Relaxed structures from a DFT study of interstitial C at the asymmetric 35.4° grain boundary (1 -4 1)/(-11 -4 5) (Σ27) in bcc Mo

They can include metastable forms and reference structures, such as a clean host or a free molecule. Learned potentials proposed many of the starting structures, and made any amorphous part.

The boundary with its guest (C2Mo248), relaxed in r2SCAN:
250
Lattice="10.4499 0 0.0028 0.475 12.0915 0.006 -4.3558 1.842 31.2921" pbc="T T T"
Mo 3.095 3.479 0.317
Mo 8.325 3.476 0.335
Mo 4.979 7.496 0.399
Mo 10.206 7.494 0.407
Mo 1.659 11.529 0.379
Mo 6.89 11.529 0.386
Mo 0.248 2.353 1.085
Mo 5.473 2.357 1.079
Mo 2.127 6.385 1.123
Mo 7.359 6.384 1.144
Mo 4.031 10.4 1.153
Mo 9.264 10.397 1.168
Mo 2.606 1.237 1.803
Mo 7.846 1.231 1.826
Mo 4.506 5.272 1.83
Mo 9.728 5.27 1.847
Mo 1.171 9.28 1.902
Mo 6.404 9.285 1.909
Mo 1.653 4.158 2.532
Mo 6.892 4.159 2.553
Mo 3.545 8.163 2.647
Mo 0.242 12.198 2.6
Mo 5.469 12.201 2.572
Mo 8.766 8.164 2.67
Mo 4.049 3.062 3.247
Mo 9.276 3.043 3.295
Mo 2.599 11.061 3.342
Mo 0.668 7.048 3.379
Mo 5.911 7.057 3.387
Mo 7.836 11.071 3.361
Mo 1.239 1.919 4.027
Mo 6.473 1.914 4.02
Mo 8.279 5.95 4.128
Mo 3.054 5.972 4.075
Mo 4.978 9.93 4.131
Mo 10.202 9.928 4.168
Mo 3.569 0.813 4.672
Mo 8.83 0.798 4.772
Mo 0.178 4.837 4.795
Mo 5.422 4.854 4.782
Mo 2.06 8.748 4.906
Mo 7.3 8.793 4.935
Mo 2.646 3.885 5.399
Mo 7.858 3.827 5.483
Mo 1.241 11.752 5.543
Mo 6.478 11.793 5.498
Mo 4.445 7.625 5.717
Mo 9.652 7.645 5.738
Mo 5.121 2.644 6.075
Mo -0.071 2.575 6.151
Mo 3.407 10.434 6.218
Mo 8.677 10.534 6.293
Mo 1.398 6.347 6.451
Mo 6.626 6.377 6.455
Mo 7.77 1.96 7.096
Mo 2.483 2.295 7.177
Mo 4.638 12.453 7.223
Mo 0.819 9.581 7.304
Mo 5.908 9.67 7.254
Mo 9.233 5.087 7.548
Mo -0.32 12.187 7.579
Mo 4.065 5.078 7.674
Mo 2.866 7.806 7.811
Mo 8.028 7.876 7.81
Mo 5.275 2.779 8.514
Mo -0.008 2.847 8.557
C 5.353 11.257 8.632
Mo 7.206 12.299 8.607
Mo 2.005 12.415 8.579
Mo -0.118 7.758 8.935
Mo 3.534 10.229 8.946
Mo 5.14 7.777 8.957
Mo 8.761 10.176 9.001
Mo 1.239 5.502 9.12
Mo 6.459 5.498 9.128
Mo 7.721 3.204 9.536
Mo 2.517 3.239 9.622
Mo -1.293 0.926 9.935
Mo 3.952 0.871 9.886
Mo 0.693 10.648 10.071
Mo 2.108 8.343 10.305
Mo 6.009 10.503 10.339
Mo 8.791 6.043 10.418
Mo 3.557 6.062 10.42
Mo 7.392 8.296 10.358
Mo -0.301 3.783 10.848
Mo 4.925 3.773 10.811
Mo 1.129 1.402 11.101
Mo 6.342 1.389 11.104
Mo 3.031 11.181 11.367
Mo 8.308 11.188 11.402
Mo -0.714 8.85 11.567
Mo 4.474 8.824 11.573
Mo 0.696 6.564 11.742
Mo 5.919 6.548 11.753
Mo 2.093 4.271 12.015
Mo 7.311 4.26 11.999
Mo 3.509 1.946 12.317
Mo 8.729 1.96 12.316
Mo 0.198 11.703 12.581
Mo 5.409 11.704 12.607
Mo 1.632 9.388 12.8
Mo 6.881 9.353 12.875
Mo 3.056 7.07 13.009
Mo 8.294 7.065 13.019
Mo -0.753 4.797 13.26
Mo 4.472 4.794 13.251
Mo 0.663 2.47 13.537
Mo 5.885 2.47 13.532
Mo 2.564 12.233 13.813
Mo 7.796 12.229 13.82
Mo -1.208 9.898 14.066
Mo 4.003 9.897 14.06
Mo 0.211 7.603 14.281
Mo 5.431 7.595 14.286
Mo 1.625 5.31 14.501
Mo 6.845 5.304 14.501
Mo 3.043 2.999 14.758
Mo 8.262 2.998 14.757
Mo -0.277 12.757 15.031
Mo 4.946 12.757 15.039
Mo 1.164 10.434 15.296
Mo 6.386 10.431 15.303
Mo 2.578 8.124 15.53
Mo 7.809 8.115 15.545
Mo -1.232 5.834 15.747
Mo 3.999 5.824 15.762
Mo 0.192 3.517 15.99
Mo 5.413 3.515 15.997
Mo 1.632 1.191 16.253
Mo 6.855 1.192 16.262
Mo 3.535 10.95 16.535
Mo -1.684 10.95 16.535
Mo -0.268 8.645 16.791
Mo 4.953 8.639 16.791
Mo 6.367 6.346 17.011
Mo 1.146 6.354 17.006
Mo 2.574 4.051 17.232
Mo 7.786 4.051 17.226
Mo -1.218 1.719 17.473
Mo 4.014 1.716 17.479
Mo 0.692 11.479 17.761
Mo 5.914 11.479 17.756
Mo 2.106 9.155 18.042
Mo 7.33 9.152 18.033
Mo -1.716 6.884 18.274
Mo 3.522 6.878 18.283
Mo -0.303 4.596 18.417
Mo 4.945 4.561 18.493
Mo 1.169 2.245 18.685
Mo 6.379 2.246 18.712
Mo -2.152 11.988 18.977
Mo 3.069 12.003 18.975
Mo -0.733 9.689 19.294
Mo 4.485 9.678 19.278
Mo 0.658 7.401 19.539
Mo 5.882 7.384 19.551
Mo 2.103 5.125 19.719
Mo 7.291 5.099 19.725
Mo -1.731 2.761 19.891
Mo 3.547 2.768 19.925
Mo 5.448 12.547 20.191
Mo 0.235 12.56 20.189
Mo 6.878 10.166 20.445
Mo 1.652 10.176 20.481
Mo -0.815 5.653 20.934
Mo -2.213 7.905 20.875
Mo 3.021 7.887 20.872
Mo 0.569 3.446 20.954
Mo 4.47 5.606 20.988
Mo 5.885 3.301 21.222
Mo 7.871 13.022 21.358
Mo 2.625 13.077 21.407
Mo 4.061 10.71 21.67
Mo -1.144 10.745 21.757
Mo 5.339 8.447 22.172
Mo 0.118 8.45 22.164
Mo 3.044 3.72 22.347
Mo -2.183 3.773 22.292
Mo 1.437 6.172 22.336
Mo 6.695 6.191 22.358
Mo 4.573 1.534 22.714
Mo -0.629 1.649 22.685
C 1.216 2.676 22.669
Mo 6.586 11.102 22.735
Mo 1.302 11.169 22.778
Mo -1.45 6.073 23.482
Mo 3.711 6.143 23.481
Mo 2.513 8.871 23.618
Mo 6.898 1.762 23.713
Mo -2.656 8.862 23.744
Mo 0.67 4.278 24.039
Mo 5.758 4.368 23.988
Mo 1.939 1.496 24.069
Mo 4.095 11.654 24.116
Mo -1.192 11.989 24.196
Mo -0.048 7.571 24.838
Mo 5.18 7.602 24.841
Mo -2.1 3.415 24.999
Mo 3.17 3.515 25.075
Mo 6.648 11.374 25.142
Mo 1.457 11.304 25.217
Mo -3.075 6.304 25.554
Mo 2.132 6.324 25.576
Mo 5.336 2.197 25.75
Mo 0.1 2.156 25.794
Mo -1.28 10.122 25.809
Mo 3.932 10.064 25.893
Mo -0.722 5.155 26.358
Mo 4.518 5.201 26.386
Mo 1.155 9.095 26.51
Mo 6.399 9.111 26.498
Mo -2.252 13.151 26.521
Mo 3.009 13.135 26.62
Mo -3.625 4.021 27.125
Mo 1.6 4.018 27.161
Mo -1.701 7.999 27.165
Mo 3.523 7.977 27.217
Mo 0.105 12.035 27.272
Mo 5.339 12.03 27.265
Mo -1.258 2.878 27.931
Mo 0.667 6.891 27.905
Mo 5.909 6.9 27.914
Mo 3.979 2.888 27.951
Mo -2.698 10.906 27.997
Mo 2.529 10.887 28.045
Mo -2.189 5.785 28.622
Mo 3.033 5.786 28.645
Mo 1.108 1.748 28.72
Mo 6.336 1.751 28.693
Mo -0.315 9.789 28.739
Mo 4.925 9.79 28.761
Mo 0.174 4.664 29.384
Mo 5.407 4.669 29.391
Mo -3.15 8.679 29.446
Mo 2.072 8.677 29.462
Mo -1.269 12.718 29.467
Mo 3.971 12.712 29.489
Mo 2.547 3.549 30.14
Mo -2.686 3.551 30.124
Mo -0.781 7.565 30.148
Mo 4.45 7.564 30.169
Mo 1.105 11.592 30.213
Mo 6.329 11.595 30.208
Mo -0.313 2.42 30.906
Mo 4.918 2.42 30.914
Mo -3.628 6.454 30.886
Mo 1.598 6.453 30.894
Mo -1.747 10.472 30.957
Mo 3.483 10.47 30.976
